Relaxed crystal structures

Y4N3 (R-3m), relaxed in vdW-DF3-opt2:
{"group": "R-3m", "cell": {"a": 3.473, "c": 34.299}, "sites": [["Y", "6c", 0, 0, 0.1194], ["Y", "6c", 0, 0, 0.3729], ["N", "3a", 0, 0, 0], ["N", "6c", 0, 0, 0.2491]]}

Mg8Pb (I4/mmm), relaxed in vdW-DF3-opt2:
{"group": "I4/mmm", "cell": {"a": 9.663, "c": 4.486}, "sites": [["Mg", "8h", 0.3308, 0.3308, 0], ["Mg", "8i", 0.3359, 0, 0], ["Pb", "2a", 0, 0, 0]]}

Hf3B4 (Immm), relaxed in vdW-DF3-opt2:
{"group": "Immm", "cell": {"a": 3.172, "b": 3.488, "c": 14.595}, "sites": [["Hf", "2a", 0, 0, 0], ["Hf", "4j", 0.5, 0, 0.1838], ["B", "4i", 0, 0, 0.4372], ["B", "4j", 0.5, 0, 0.3723]]}

ZnAl5 (P4/mmm), relaxed in vdW-DF3-opt2:
{"group": "P4/mmm", "cell": {"a": 2.841, "c": 11.994}, "sites": [["Zn", "1a", 0, 0, 0], ["Al", "1d", 0.5, 0.5, 0.5], ["Al", "2g", 0, 0, 0.3317], ["Al", "2h", 0.5, 0.5, 0.1618]]}

ZnAl5 (P-3m1), relaxed in vdW-DF3-opt2:
{"group": "P-3m1", "cell": {"a": 2.854, "c": 13.725}, "sites": [["Zn", "1a", 0, 0, 0], ["Al", "2d", "1/3", "2/3", 0.1621], ["Al", "2d", "2/3", "1/3", 0.3307], ["Al", "1b", 0, 0, 0.5]]}

Pt5Ag7 (Pm), relaxed in vdW-DF3-opt2:
{"group": "Pm", "cell": {"a": 8.078, "b": 2.808, "c": 8.585, "beta": 90.79}, "sites": [["Pt", "1a", 0, 0, 0], ["Pt", "1a", 0.0063, 0, 0.3299], ["Pt", "1a", 0.4884, 0, 0.325], ["Pt", "1b", 0.2451, 0.5, 0.1643], ["Pt", "1b", 0.7593, 0.5, 0.8397], ["Ag", "1a", 0.5, 0, 0.9963], ["Ag", "1a", 0.5095, 0, 0.667], ["Ag", "1a", 0.9953, 0, 0.6619], ["Ag", "1b", 0.2473, 0.5, 0.8316], ["Ag", "1b", 0.2519, 0.5, 0.5025], ["Ag", "1b", 0.7479, 0.5, 0.4897], ["Ag", "1b", 0.7488, 0.5, 0.1687]]}

Pt5Ag7 (P-3m1), relaxed in vdW-DF3-opt2:
{"group": "P-3m1", "cell": {"a": 2.808, "c": 28.349}, "sites": [["Pt", "1a", 0, 0, 0], ["Ag", "2d", "1/3", "2/3", 0.083], ["Pt", "2d", "2/3", "1/3", 0.1661], ["Ag", "2c", 0, 0, 0.2494], ["Ag", "2d", "1/3", "2/3", 0.3336], ["Pt", "2d", "2/3", "1/3", 0.4169], ["Ag", "1b", 0, 0, 0.5]]}

Pt5Ag7 (P-3m1), relaxed in r2SCAN+rVV10:
{"group": "P-3m1", "cell": {"a": 2.794, "c": 28.312}, "sites": [["Pt", "1a", 0, 0, 0], ["Ag", "2d", "1/3", "2/3", 0.0831], ["Pt", "2d", "2/3", "1/3", 0.1662], ["Ag", "2c", 0, 0, 0.2495], ["Ag", "2d", "1/3", "2/3", 0.3335], ["Pt", "2d", "2/3", "1/3", 0.4169], ["Ag", "1b", 0, 0, 0.5]]}

Ir3Pt (R-3m), relaxed in vdW-DF3-opt2:
{"group": "R-3m", "cell": {"a": 2.741, "c": 26.861}, "sites": [["Ir", "3a", 0, 0, 0], ["Ir", "6c", 0, 0, 0.252], ["Pt", "3b", 0, 0, 0.5]]}

Ir3Pt (R-3m), relaxed in vdW-DF3-opt2:
{"group": "R-3m", "cell": {"a": 2.739, "c": 53.83}, "sites": [["Ir", "6c", 0, 0, 0.0643], ["Ir", "6c", 0, 0, 0.1873], ["Pt", "6c", 0, 0, 0.3114], ["Ir", "6c", 0, 0, 0.4381]]}
